Relaxed structures from a DFT study of Ti at the coincidence interface of Mo(110) with N-terminated TiN(111)

They can include metastable forms and reference structures, such as a clean host or a free molecule. Learned potentials proposed many of the starting structures, and made any amorphous part.

A periodic cell (Mo82N52Ti40), relaxed in r2SCAN with the first 40 atoms held:
174
Lattice="7.2762 2.5725 0 -1.819 12.8626 0 -0.2757 -3.5504 21.373" pbc="T T T"
Ti 0.015 -1.74 17.378
Ti 2.944 -1.738 17.407
Ti 1.447 0.794 17.412
Ti 4.363 0.821 17.388
Ti 2.827 3.326 17.446
Ti 5.783 3.336 17.439
Ti 4.052 11.103 17.44
Ti -0.108 3.313 17.484
Ti 4.223 5.902 17.507
Ti -0.28 8.522 17.497
Ti 1.272 5.947 17.57
Ti 2.655 8.497 17.606
Ti 5.615 8.504 17.551
N -0.018 -0.075 18.58
N 2.939 -0.001 18.638
N 1.364 2.379 18.619
N 4.292 2.438 18.578
N 1.493 -2.5 18.743
N 5.896 0.07 18.739
N 2.763 4.922 18.721
N 5.657 4.893 18.734
N -0.099 4.889 18.769
N 4.308 7.502 18.804
N 2.532 10.395 18.79
N 5.403 10.395 18.83
N 1.118 7.726 18.938
Mo 1.327 3.854 20.045
Mo 0.167 -1.526 20.117
Mo 2.932 -1.48 20.129
Mo 4.039 3.883 20.07
Mo 5.771 6.43 20.092
Mo 2.882 6.502 20.074
Mo -0.609 1.146 20.228
Mo 2.06 1.147 20.243
Mo 4.737 1.131 20.185
Mo -0.511 8.806 20.2
Mo 3.935 11.397 20.162
Mo 0.17 6.25 20.304
Mo 4.79 8.903 20.287
Mo 2.164 9.014 20.381
Mo 1.475 3.441 1.006
Mo 4.189 3.445 1.035
Mo 6.912 3.442 1.046
Mo 6.007 6.037 0.969
Mo 0.54 6.061 1.004
Mo 3.261 6.056 0.967
Mo 2.379 8.622 1.02
Mo 5.088 8.64 1.016
Mo 2.35 0.887 1.08
Mo -0.37 8.595 1.101
Mo -1.278 11.185 1.12
Mo 1.456 11.165 1.127
Mo 4.187 11.161 1.11
Mo 3.277 13.771 1.147
Mo 0.524 2.184 3.274
Mo 3.249 2.183 3.292
Mo 5.989 2.18 3.303
Mo -0.346 4.752 3.251
Mo 2.37 4.757 3.25
Mo 5.082 4.754 3.264
Mo 1.486 7.316 3.278
Mo 4.209 7.324 3.262
Mo 0.555 9.88 3.327
Mo 3.292 9.884 3.312
Mo 6.026 9.882 3.295
Mo -0.377 12.465 3.305
Mo 2.356 12.461 3.327
Mo 5.094 12.456 3.339
Mo 2.358 0.883 5.508
Mo 1.466 3.472 5.485
Mo 4.19 3.472 5.479
Mo 6.915 3.463 5.494
Mo 0.57 6.038 5.495
Mo 3.297 6.039 5.502
Mo 6.021 6.04 5.497
Mo -0.349 8.592 5.526
Mo 2.389 8.605 5.526
Mo 5.118 8.601 5.501
Mo -1.285 11.154 5.527
Mo 1.447 11.164 5.523
Mo 4.186 11.162 5.527
Mo 3.265 13.736 5.517
Mo 1.398 -0.436 7.724
Mo 0.59 2.206 7.733
Mo 3.266 2.167 7.706
Mo 5.957 2.151 7.703
Mo -0.273 4.793 7.712
Mo 2.453 4.794 7.713
Mo 5.168 4.79 7.73
Mo 1.526 7.328 7.746
Mo 4.271 7.343 7.736
Mo -1.225 7.313 7.76
Mo 0.526 9.854 7.777
Mo 3.3 9.858 7.771
Mo 2.31 12.41 7.753
Mo 5.046 12.42 7.771
Mo 2.654 8.43 10.042
Mo 5.564 8.431 10.042
Mo -0.203 8.46 10.039
Mo -1.582 11.092 10.013
Mo 1.276 11.059 10.024
Mo 1.57 0.75 10.065
Mo 4.549 0.788 10.057
Mo -0.173 3.316 10.062
Mo 2.808 3.307 10.056
Mo 5.825 3.304 10.069
Mo 1.212 5.868 10.053
Mo 4.149 5.875 10.063
Ti 4.15 11.059 10.123
N 3.026 -0.056 11.294
N 0.051 -0.034 11.296
N 1.347 2.537 11.316
N 4.329 2.549 11.302
N 2.713 5.073 11.347
N 5.662 5.092 11.333
N 4.13 7.607 11.349
N -0.21 10.198 11.319
N 2.708 10.191 11.324
N 5.578 10.19 11.323
N 4.16 12.764 11.291
N -0.221 5.056 11.351
N 1.229 7.596 11.354
Ti 1.506 -0.918 12.528
Ti 5.84 1.63 12.486
Ti 2.88 1.685 12.536
Ti 2.623 11.929 12.539
Ti -0.076 1.679 12.563
Ti 1.304 4.235 12.591
Ti 4.253 4.245 12.581
Ti -0.231 6.792 12.578
Ti 2.715 6.78 12.623
Ti 5.645 6.783 12.61
Ti -1.721 9.339 12.559
Ti 4.144 9.35 12.576
Ti 1.237 9.357 12.567
N 0.055 -1.791 13.732
N 1.447 0.785 13.722
N 4.394 0.788 13.718
N 5.769 3.355 13.733
N -0.13 3.365 13.786
N 2.816 3.363 13.762
N 1.261 5.935 13.81
N 4.202 5.935 13.807
N -0.24 8.483 13.789
N 2.681 8.489 13.809
N 5.611 8.499 13.81
N 1.171 11.06 13.753
N 4.104 11.055 13.777
Ti 0 -0.076 14.977
Ti 2.946 -0.088 14.981
Ti 5.877 -0.087 15.002
Ti 1.371 2.48 14.982
Ti 4.332 2.496 14.98
Ti 2.764 5.046 15.037
Ti 5.701 5.063 15.01
Ti -0.287 10.195 15.019
Ti -0.174 5.049 15.066
Ti 1.23 7.624 15.1
Ti 4.158 7.63 15.088
Ti 2.65 10.194 15.051
Ti 5.584 10.197 15.08
N 1.48 -0.926 16.181
N 4.417 -0.925 16.213
N -0.071 1.632 16.209
N 2.877 1.64 16.181
N 5.819 1.647 16.175
N 4.268 4.202 16.241
N -1.742 9.356 16.247
N 1.316 4.205 16.283
N -0.213 6.769 16.339
N 2.719 6.771 16.34
N 5.658 6.774 16.308
N 1.201 9.347 16.299
N 4.12 9.34 16.337

A periodic cell (Mo82N52Ti40), relaxed in r2SCAN with the first 40 atoms held:
174
Lattice="7.2762 2.5725 0 -1.819 12.8626 0 -0.2757 -3.5504 21.373" pbc="T T T"
Ti 0.015 -1.74 17.378
Ti 2.944 -1.738 17.407
Ti 1.447 0.794 17.412
Ti 4.363 0.821 17.388
Ti 2.827 3.326 17.446
Ti 5.783 3.336 17.439
Ti 4.052 11.103 17.44
Ti -0.108 3.313 17.484
Ti 4.223 5.902 17.507
Ti -0.28 8.522 17.497
Ti 1.272 5.947 17.57
Ti 2.655 8.497 17.606
Ti 5.615 8.504 17.551
N -0.018 -0.075 18.58
N 2.939 -0.001 18.638
N 1.364 2.379 18.619
N 4.292 2.438 18.578
N 1.493 -2.5 18.743
N 5.896 0.07 18.739
N 2.763 4.922 18.721
N 5.657 4.893 18.734
N -0.099 4.889 18.769
N 4.308 7.502 18.804
N 2.532 10.395 18.79
N 5.403 10.395 18.83
N 1.118 7.726 18.938
Mo 1.327 3.854 20.045
Mo 0.167 -1.526 20.117
Mo 2.932 -1.48 20.129
Mo 4.039 3.883 20.07
Mo 5.771 6.43 20.092
Mo 2.882 6.502 20.074
Mo -0.609 1.146 20.228
Mo 2.06 1.147 20.243
Mo 4.737 1.131 20.185
Mo -0.511 8.806 20.2
Mo 3.935 11.397 20.162
Mo 0.17 6.25 20.304
Mo 4.79 8.903 20.287
Mo 2.164 9.014 20.381
Mo 1.474 3.442 1.008
Mo 4.188 3.445 1.034
Mo 6.912 3.441 1.047
Mo 6.006 6.036 0.967
Mo 0.538 6.059 1.004
Mo 3.26 6.058 0.968
Mo 2.377 8.621 1.019
Mo 5.088 8.64 1.016
Mo 2.348 0.888 1.078
Mo -0.37 8.594 1.102
Mo -1.279 11.185 1.119
Mo 1.456 11.165 1.129
Mo 4.187 11.16 1.109
Mo 3.276 13.77 1.148
Mo 2.369 4.756 3.25
Mo 0.523 2.184 3.274
Mo 3.247 2.182 3.291
Mo 5.986 2.182 3.3
Mo -0.349 4.754 3.254
Mo 5.081 4.754 3.263
Mo 1.486 7.317 3.28
Mo 4.209 7.321 3.258
Mo 0.554 9.88 3.325
Mo 3.29 9.882 3.315
Mo 6.025 9.883 3.299
Mo -0.378 12.46 3.31
Mo 2.354 12.463 3.322
Mo 5.093 12.456 3.337
Mo 2.357 0.884 5.508
Mo 1.463 3.473 5.484
Mo 4.189 3.473 5.477
Mo 6.912 3.464 5.493
Mo 0.571 6.032 5.497
Mo 3.297 6.042 5.499
Mo 6.02 6.04 5.498
Mo -0.355 8.594 5.527
Mo 2.384 8.594 5.513
Mo 5.12 8.61 5.515
Mo -1.286 11.159 5.517
Mo 1.442 11.154 5.535
Mo 4.181 11.165 5.528
Mo 3.261 13.733 5.51
Mo 1.385 -0.437 7.729
Mo 5.956 2.147 7.7
Mo 0.583 2.201 7.734
Mo 3.266 2.172 7.701
Mo -0.275 4.786 7.718
Mo 2.453 4.795 7.713
Mo 5.163 4.785 7.731
Mo 1.523 7.333 7.745
Mo 4.264 7.346 7.729
Mo -1.214 7.303 7.764
Mo 0.533 9.853 7.778
Mo 3.293 9.864 7.774
Mo 2.301 12.423 7.75
Mo 5.05 12.415 7.767
Mo 4.56 0.783 10.043
Mo 5.55 8.426 10.043
Mo 2.678 8.454 10.044
Mo 4.163 11.049 10.03
Mo -1.613 11.078 10.031
Mo 1.312 11.081 10.018
Mo 1.571 0.757 10.068
Mo -0.172 3.312 10.062
Mo 2.808 3.305 10.057
Mo 5.829 3.301 10.063
Mo 1.214 5.857 10.054
Mo 4.159 5.877 10.063
Ti -0.239 8.479 10.139
N 3.034 -0.051 11.294
N 0.054 -0.034 11.293
N 1.347 2.538 11.317
N 4.332 2.545 11.299
N -0.228 5.053 11.348
N 2.72 5.069 11.343
N 5.666 5.09 11.335
N 1.205 7.617 11.335
N -0.203 10.184 11.31
N 2.695 10.185 11.332
N 5.611 10.186 11.336
N 4.149 12.789 11.303
N 4.136 7.61 11.357
Ti 1.512 -0.947 12.495
Ti 2.882 1.677 12.537
Ti 5.838 1.669 12.522
Ti 2.627 11.928 12.545
Ti -0.071 1.683 12.562
Ti 1.307 4.228 12.593
Ti 4.249 4.247 12.576
Ti -0.21 6.78 12.59
Ti 2.691 6.801 12.578
Ti 5.644 6.786 12.615
Ti -1.721 9.348 12.568
Ti 1.21 9.335 12.581
Ti 4.162 9.357 12.581
N 0.06 -1.789 13.732
N 1.448 0.783 13.72
N 4.392 0.786 13.721
N 5.769 3.361 13.737
N -0.129 3.366 13.789
N 2.817 3.362 13.76
N 1.267 5.934 13.808
N 4.198 5.937 13.801
N -0.241 8.484 13.798
N 2.684 8.486 13.806
N 5.608 8.499 13.813
N 1.172 11.064 13.753
N 4.102 11.054 13.776
Ti 0.003 -0.076 14.975
Ti 2.945 -0.084 14.984
Ti 5.875 -0.092 14.998
Ti 1.372 2.49 14.988
Ti 4.328 2.494 14.979
Ti 5.712 5.048 15.01
Ti 2.762 5.051 15.031
Ti -0.284 10.203 15.025
Ti 2.651 10.193 15.048
Ti -0.18 5.051 15.065
Ti 1.233 7.625 15.106
Ti 4.158 7.628 15.092
Ti 5.585 10.201 15.074
N 1.481 -0.923 16.184
N 4.416 -0.925 16.212
N -0.066 1.631 16.211
N 2.877 1.641 16.182
N 5.819 1.646 16.174
N 4.266 4.203 16.239
N -1.742 9.358 16.248
N 1.316 4.21 16.284
N -0.214 6.769 16.34
N 2.719 6.771 16.341
N 5.657 6.77 16.305
N 1.202 9.348 16.3
N 4.121 9.341 16.335

A periodic cell (Mo82N52Ti40), relaxed in r2SCAN with the first 40 atoms held:
174
Lattice="7.2762 2.5725 0 -1.819 12.8626 0 -0.2757 -3.5504 21.373" pbc="T T T"
Ti 0.015 -1.74 17.378
Ti 2.944 -1.738 17.407
Ti 1.447 0.794 17.412
Ti 4.363 0.821 17.388
Ti 2.827 3.326 17.446
Ti 5.783 3.336 17.439
Ti 4.052 11.103 17.44
Ti -0.108 3.313 17.484
Ti 4.223 5.902 17.507
Ti -0.28 8.522 17.497
Ti 1.272 5.947 17.57
Ti 2.655 8.497 17.606
Ti 5.615 8.504 17.551
N -0.018 -0.075 18.58
N 2.939 -0.001 18.638
N 1.364 2.379 18.619
N 4.292 2.438 18.578
N 1.493 -2.5 18.743
N 5.896 0.07 18.739
N 2.763 4.922 18.721
N 5.657 4.893 18.734
N -0.099 4.889 18.769
N 4.308 7.502 18.804
N 2.532 10.395 18.79
N 5.403 10.395 18.83
N 1.118 7.726 18.938
Mo 1.327 3.854 20.045
Mo 0.167 -1.526 20.117
Mo 2.932 -1.48 20.129
Mo 4.039 3.883 20.07
Mo 5.771 6.43 20.092
Mo 2.882 6.502 20.074
Mo -0.609 1.146 20.228
Mo 2.06 1.147 20.243
Mo 4.737 1.131 20.185
Mo -0.511 8.806 20.2
Mo 3.935 11.397 20.162
Mo 0.17 6.25 20.304
Mo 4.79 8.903 20.287
Mo 2.164 9.014 20.381
Mo 1.465 3.442 1.007
Mo 4.18 3.447 1.041
Mo 6.903 3.444 1.048
Mo 5.997 6.038 0.968
Mo 0.53 6.058 1.008
Mo 3.252 6.059 0.965
Mo 2.369 8.621 1.019
Mo 5.079 8.642 1.012
Mo 2.341 0.889 1.078
Mo -0.379 8.594 1.101
Mo -1.288 11.189 1.121
Mo 1.446 11.165 1.125
Mo 4.176 11.162 1.11
Mo 3.266 13.773 1.144
Mo -0.37 4.752 3.248
Mo 0.505 2.184 3.271
Mo 3.233 2.18 3.289
Mo 5.972 2.186 3.307
Mo 2.345 4.751 3.258
Mo 5.057 4.757 3.262
Mo 1.467 7.314 3.28
Mo 4.19 7.318 3.26
Mo 0.536 9.881 3.321
Mo 3.273 9.882 3.305
Mo 6.006 9.881 3.295
Mo -0.394 12.462 3.305
Mo 2.336 12.464 3.325
Mo 5.075 12.457 3.333
Mo 2.324 0.891 5.518
Mo 1.443 3.477 5.478
Mo 4.164 3.474 5.478
Mo 6.88 3.461 5.487
Mo 0.538 6.035 5.499
Mo 3.268 6.041 5.499
Mo 6.004 6.036 5.504
Mo -0.382 8.595 5.521
Mo 2.353 8.599 5.51
Mo 5.082 8.604 5.498
Mo -1.308 11.16 5.512
Mo 1.427 11.158 5.514
Mo 4.158 11.163 5.523
Mo 3.242 13.731 5.508
Mo 1.377 -0.461 7.718
Ti 0.557 2.187 7.734
Mo 3.268 2.164 7.701
Mo 5.928 2.151 7.7
Mo -0.321 4.802 7.714
Mo 2.409 4.784 7.716
Mo 5.092 4.787 7.738
Mo 1.494 7.336 7.744
Mo 4.231 7.351 7.728
Mo -1.252 7.311 7.758
Mo 0.497 9.859 7.771
Mo 3.263 9.868 7.766
Mo 2.27 12.418 7.752
Mo 5.014 12.419 7.766
Mo 1.601 0.772 10.047
Mo 4.562 0.777 10.048
Mo -0.212 8.45 10.043
Mo 2.676 8.443 10.045
Mo 4.184 11.032 10.031
Mo -1.599 11.062 10.02
Mo 1.297 11.05 10.028
Mo -0.148 3.347 10.083
Mo 2.831 3.298 10.054
Mo 5.858 3.301 10.061
Mo 1.235 5.869 10.064
Mo 4.18 5.881 10.073
Mo 5.57 8.44 10.053
N 3.04 -0.062 11.287
N 0.08 -0.039 11.279
N 1.367 2.535 11.323
N 4.354 2.546 11.294
N 2.734 5.074 11.346
N 5.684 5.087 11.329
N -0.198 10.194 11.313
N 2.706 10.176 11.328
N 5.607 10.172 11.342
N 4.169 12.778 11.295
N -0.211 5.074 11.353
N 1.231 7.603 11.352
N 4.139 7.617 11.356
Ti 1.521 -0.92 12.514
Ti 2.902 1.678 12.532
Ti 5.855 1.656 12.512
Ti 2.645 11.922 12.531
Ti -0.059 1.676 12.55
Ti 1.323 4.231 12.594
Ti 4.263 4.243 12.574
Ti -0.199 6.77 12.622
Ti 2.724 6.782 12.614
Ti 5.656 6.782 12.603
Ti -1.7 9.34 12.565
Ti 1.227 9.34 12.592
Ti 4.152 9.34 12.605
N 0.067 -1.794 13.73
N 1.458 0.784 13.719
N 4.401 0.784 13.716
N 5.782 3.357 13.732
N -0.119 3.362 13.784
N 2.828 3.36 13.759
N 1.275 5.93 13.816
N 4.212 5.934 13.804
N -0.233 8.483 13.797
N 2.69 8.486 13.815
N 5.617 8.493 13.818
N 1.182 11.063 13.75
N 4.112 11.056 13.775
Ti 0.008 -0.079 14.975
Ti 2.951 -0.087 14.981
Ti 5.877 -0.09 14.995
Ti 1.381 2.479 14.984
Ti 4.339 2.494 14.98
Ti 2.766 5.051 15.033
Ti 5.713 5.051 15.005
Ti -0.283 10.199 15.021
Ti -0.172 5.05 15.07
Ti 1.239 7.628 15.099
Ti 4.167 7.631 15.092
Ti 2.655 10.196 15.051
Ti 5.59 10.203 15.074
N 1.485 -0.925 16.183
N 4.42 -0.925 16.214
N -0.065 1.631 16.209
N 2.882 1.639 16.181
N 5.823 1.645 16.174
N 4.269 4.202 16.239
N -1.74 9.358 16.248
N 1.319 4.205 16.283
N -0.21 6.77 16.34
N 2.722 6.772 16.342
N 5.661 6.769 16.307
N 1.203 9.349 16.301
N 4.125 9.342 16.337

A slab (Mo83N52Ti40), relaxed in r2SCAN with the first 40 atoms held:
175
Lattice="7.2762 2.5725 0 -1.819 12.8626 0 0 0 32.88" pbc="T T F"
Ti 1.447 0.794 12.41
Ti 2.827 3.326 12.444
Ti 5.783 3.336 12.438
Ti 1.125 11.125 12.406
Ti 4.052 11.103 12.439
Ti 2.544 13.684 12.387
Ti 5.472 13.695 12.376
Ti -0.108 3.313 12.483
Ti 4.223 5.902 12.506
Ti -0.28 8.522 12.495
Ti 5.615 8.504 12.55
Ti 1.272 5.947 12.568
Ti 2.655 8.497 12.605
N 1.364 2.379 13.618
N 4.292 2.438 13.577
N 1.12 12.862 13.637
N 5.439 15.36 13.578
N 2.763 4.922 13.72
N 5.657 4.893 13.733
N -0.326 10.363 13.742
N 4.077 12.933 13.737
N -0.099 4.889 13.768
N 4.308 7.502 13.803
N 2.532 10.395 13.789
N 5.403 10.395 13.829
N 1.118 7.726 13.937
Mo 1.327 3.854 15.044
Mo 4.039 3.883 15.068
Mo 5.771 6.43 15.09
Mo 2.882 6.502 15.072
Mo 1.113 11.383 15.127
Mo 5.624 13.909 15.115
Mo 2.06 1.147 15.241
Mo 6.667 3.719 15.226
Mo -0.511 8.806 15.199
Mo 3.935 11.397 15.161
Mo 2.918 13.994 15.183
Mo 0.17 6.25 15.302
Mo 4.79 8.903 15.285
Mo 2.164 9.014 15.379
Ti 5.622 8.504 5.52
N 1.361 2.544 6.507
N 4.309 2.509 6.495
N 2.752 5.112 6.541
N -0.287 5.157 6.475
N 4.283 7.705 6.491
N 5.596 10.062 6.485
N -0.309 10.168 6.518
N 1.096 12.774 6.494
N 4.055 12.751 6.507
N 5.43 15.36 6.489
N 5.703 5.125 6.585
N 1.24 7.611 6.633
N 2.675 10.172 6.601
Ti -0.088 1.607 7.317
Ti 2.839 1.62 7.29
Ti 1.323 4.193 7.348
Ti 4.234 4.18 7.332
Ti -0.385 11.911 7.295
Ti 2.55 11.933 7.33
Ti 5.495 11.934 7.348
Ti 3.958 14.483 7.293
Ti 2.722 6.771 7.41
Ti 1.156 9.366 7.387
Ti 5.665 6.668 7.611
Ti 4.022 9.407 7.623
Ti -0.123 6.83 7.663
N 1.422 0.795 8.77
N -0.11 3.389 8.835
N 2.81 3.387 8.793
N 5.762 3.364 8.794
N 1.155 11.05 8.823
N 4.113 11.05 8.841
N 2.549 13.636 8.771
N 5.495 13.616 8.775
N 1.295 5.936 8.859
N 4.211 5.953 8.862
N -0.246 8.487 8.859
N 2.711 8.485 8.896
N 5.637 8.501 8.955
Ti 1.358 2.48 9.962
Ti 4.312 2.482 9.959
Ti 5.709 5.027 10.029
Ti 2.771 5.078 10.025
Ti -0.305 10.194 10.001
Ti 1.097 12.777 9.965
Ti 4.027 12.761 9.976
Ti 5.435 15.334 9.954
Ti -0.162 5.08 10.128
Ti 1.281 7.654 10.139
Ti 2.63 10.213 10.07
Ti 5.598 10.194 10.129
Ti 4.198 7.656 10.152
N -0.062 1.621 11.2
N 2.869 1.638 11.168
N 4.266 4.195 11.231
N -0.348 11.932 11.173
N 2.582 11.945 11.214
N 3.987 14.503 11.163
N 1.337 4.199 11.277
N 5.679 6.764 11.316
N 1.189 9.367 11.313
N 5.525 11.944 11.251
N -0.197 6.787 11.355
N 2.736 6.772 11.352
N 4.114 9.359 11.351
Mo 2.98 2.504 17.337
Mo 5.727 2.487 17.34
Mo 0.257 2.51 17.374
Mo 2.098 5.072 17.388
Mo 4.806 5.09 17.384
Mo -0.624 12.754 17.374
Mo 2.093 12.761 17.407
Mo 4.815 12.76 17.418
Mo -0.647 5.046 17.469
Mo 1.175 7.62 17.495
Mo 3.906 7.617 17.484
Mo 0.254 10.205 17.454
Mo 3 10.227 17.52
Mo 5.718 10.214 17.494
Mo 2.081 1.203 19.627
Mo 1.199 3.768 19.638
Mo 3.921 3.772 19.626
Mo 6.64 3.774 19.619
Mo 2.975 14.067 19.647
Mo 0.273 6.334 19.683
Mo 3.006 6.337 19.664
Mo 5.738 6.333 19.655
Mo -0.661 8.913 19.679
Mo 2.077 8.918 19.696
Mo 4.815 8.908 19.698
Mo -1.581 11.499 19.653
Mo 1.144 11.496 19.663
Mo 3.88 11.5 19.68
Mo 0.257 2.479 21.862
Mo 2.98 2.484 21.877
Mo 5.706 2.478 21.883
Mo 2.09 5.042 21.888
Mo -0.64 5.051 21.891
Mo 4.811 5.051 21.866
Mo 1.178 7.624 21.896
Mo 3.907 7.623 21.898
Mo 0.264 10.214 21.884
Mo 2.992 10.204 21.889
Mo 5.72 10.212 21.903
Mo -0.655 12.783 21.866
Mo 2.083 12.8 21.883
Mo 4.813 12.787 21.887
Mo 2.102 1.183 24.102
Mo 1.189 3.772 24.111
Mo 3.935 3.757 24.127
Mo 6.637 3.785 24.051
Mo 0.265 6.34 24.14
Mo 2.999 6.34 24.14
Mo -0.665 8.911 24.117
Mo 4.804 8.91 24.145
Mo -1.58 11.52 24.123
Mo 1.156 11.48 24.062
Mo 3.862 11.505 24.134
Mo 2.99 14.063 24.148
Mo 5.741 6.34 24.15
Mo 2.062 8.915 24.156
Mo 0.351 2.425 26.23
Mo 3.06 2.563 26.187
Mo 4.873 5.046 26.212
Mo 2.108 5.057 26.235
Mo 0.163 10.245 26.238
Mo 2.925 10.21 26.216
Mo 5.69 10.194 26.238
Mo 4.736 12.674 26.203
Mo -0.637 5.043 26.261
Mo 1.166 7.636 26.259
Mo 3.904 7.625 26.259
Mo 0.585 12.747 26.401
Mo 5.351 15.369 26.408

A slab (Mo82N52Ti40), relaxed in r2SCAN with the first 40 atoms held:
174
Lattice="7.2762 2.5725 0 -1.819 12.8626 0 0 0 32.88" pbc="T T F"
Ti 1.447 0.794 12.41
Ti 2.827 3.326 12.444
Ti 5.783 3.336 12.438
Ti 1.125 11.125 12.406
Ti 4.052 11.103 12.439
Ti 2.544 13.684 12.387
Ti 5.472 13.695 12.376
Ti -0.108 3.313 12.483
Ti 4.223 5.902 12.506
Ti -0.28 8.522 12.495
Ti 5.615 8.504 12.55
Ti 1.272 5.947 12.568
Ti 2.655 8.497 12.605
N 1.364 2.379 13.618
N 4.292 2.438 13.577
N 1.12 12.862 13.637
N 5.439 15.36 13.578
N 2.763 4.922 13.72
N 5.657 4.893 13.733
N -0.326 10.363 13.742
N 4.077 12.933 13.737
N -0.099 4.889 13.768
N 4.308 7.502 13.803
N 2.532 10.395 13.789
N 5.403 10.395 13.829
N 1.118 7.726 13.937
Mo 1.327 3.854 15.044
Mo 4.039 3.883 15.068
Mo 5.771 6.43 15.09
Mo 2.882 6.502 15.072
Mo 1.113 11.383 15.127
Mo 5.624 13.909 15.115
Mo 2.06 1.147 15.241
Mo 6.667 3.719 15.226
Mo -0.511 8.806 15.199
Mo 3.935 11.397 15.161
Mo 2.918 13.994 15.183
Mo 0.17 6.25 15.302
Mo 4.79 8.903 15.285
Mo 2.164 9.014 15.379
N 1.363 2.516 6.519
N 4.303 2.508 6.507
N 5.699 5.094 6.538
N -0.302 10.194 6.533
N 1.09 12.778 6.503
N 4.033 12.771 6.515
N 5.425 15.36 6.5
N -0.176 5.085 6.577
N 2.761 5.092 6.558
N 1.231 7.635 6.587
N 4.165 7.645 6.587
N 2.636 10.193 6.555
N 5.572 10.198 6.574
Ti -0.104 1.63 7.283
Ti 2.834 1.625 7.273
Ti 1.299 4.21 7.331
Ti 4.235 4.208 7.304
Ti -0.384 11.911 7.28
Ti 2.557 11.912 7.297
Ti 5.499 11.915 7.321
Ti 3.953 14.485 7.273
Ti -0.235 6.782 7.385
Ti 2.702 6.784 7.378
Ti 5.639 6.787 7.359
Ti 1.163 9.346 7.35
Ti 4.104 9.35 7.372
N 1.432 0.797 8.807
N 2.82 3.378 8.849
N 5.766 3.375 8.823
N 1.159 11.055 8.845
N 2.554 13.647 8.806
N 5.497 13.635 8.82
N -0.118 3.372 8.877
N 1.287 5.933 8.917
N 4.218 5.938 8.901
N -0.246 8.485 8.899
N 2.691 8.492 8.92
N 5.625 8.498 8.921
N 4.093 11.053 8.873
Ti 1.372 2.464 9.946
Ti 5.439 15.339 9.95
Ti 4.321 2.474 9.951
Ti 5.705 5.048 9.968
Ti 2.76 5.056 10.002
Ti -0.303 10.202 9.985
Ti 2.642 10.196 10.017
Ti 5.59 10.205 10.049
Ti 1.105 12.769 9.954
Ti 4.034 12.773 9.964
Ti -0.167 5.067 10.06
Ti 1.248 7.635 10.095
Ti 4.177 7.643 10.088
N -0.066 1.634 11.197
N 2.874 1.64 11.173
N 4.273 4.204 11.226
N -0.345 11.934 11.176
N 2.589 11.936 11.207
N 5.526 11.935 11.243
N 3.993 14.505 11.169
N 1.329 4.203 11.272
N -0.211 6.778 11.333
N 2.729 6.773 11.337
N 5.67 6.769 11.3
N 1.194 9.359 11.295
N 4.12 9.353 11.33
Mo 2.981 2.506 17.34
Mo 5.728 2.489 17.338
Mo 0.26 2.511 17.374
Mo 2.099 5.073 17.386
Mo 4.807 5.093 17.384
Mo -0.624 12.755 17.374
Mo 2.094 12.763 17.406
Mo 4.815 12.762 17.418
Mo -0.646 5.049 17.468
Mo 1.175 7.624 17.494
Mo 3.907 7.619 17.483
Mo 0.254 10.207 17.451
Mo 2.999 10.23 17.519
Mo 5.718 10.216 17.49
Mo 2.084 1.207 19.624
Mo 1.2 3.772 19.637
Mo 3.922 3.774 19.623
Mo 6.641 3.777 19.617
Mo -1.579 11.504 19.649
Mo 2.978 14.067 19.649
Mo 0.273 6.335 19.677
Mo 3.005 6.345 19.665
Mo 5.737 6.335 19.65
Mo -0.659 8.918 19.683
Mo 2.076 8.922 19.698
Mo 4.814 8.913 19.697
Mo 1.145 11.499 19.665
Mo 3.882 11.502 19.68
Mo 0.259 2.484 21.851
Mo 2.982 2.488 21.875
Mo 5.706 2.478 21.882
Mo 2.092 5.047 21.882
Mo -0.638 5.063 21.891
Mo 4.811 5.057 21.862
Mo 1.184 7.634 21.9
Mo 3.91 7.629 21.895
Mo 0.261 10.222 21.888
Mo 2.993 10.21 21.886
Mo 5.726 10.213 21.897
Mo -0.655 12.786 21.869
Mo 2.081 12.804 21.882
Mo 4.81 12.788 21.894
Mo 6.635 3.798 24.043
Mo 2.105 1.2 24.094
Mo 1.185 3.776 24.099
Mo 3.934 3.764 24.127
Mo 0.265 6.338 24.131
Mo 2.996 6.343 24.131
Mo 5.745 6.344 24.134
Mo -0.662 8.908 24.107
Mo 2.056 8.917 24.143
Mo -1.574 11.537 24.122
Mo 1.168 11.479 24.085
Mo 3.872 11.51 24.109
Mo 2.988 14.077 24.149
Mo 4.787 8.925 24.159
Mo 0.329 2.433 26.223
Mo 3.035 2.585 26.191
Mo 2.09 5.04 26.233
Mo 4.86 5.064 26.207
Mo 3.916 7.588 26.249
Mo 0.102 10.245 26.244
Mo 5.708 10.193 26.236
Mo 4.771 12.666 26.187
Mo -0.611 5.043 26.257
Mo 1.191 7.669 26.252
Ti 2.897 10.221 26.329
Mo 7.098 2.521 26.407
Mo 0.489 12.752 26.402
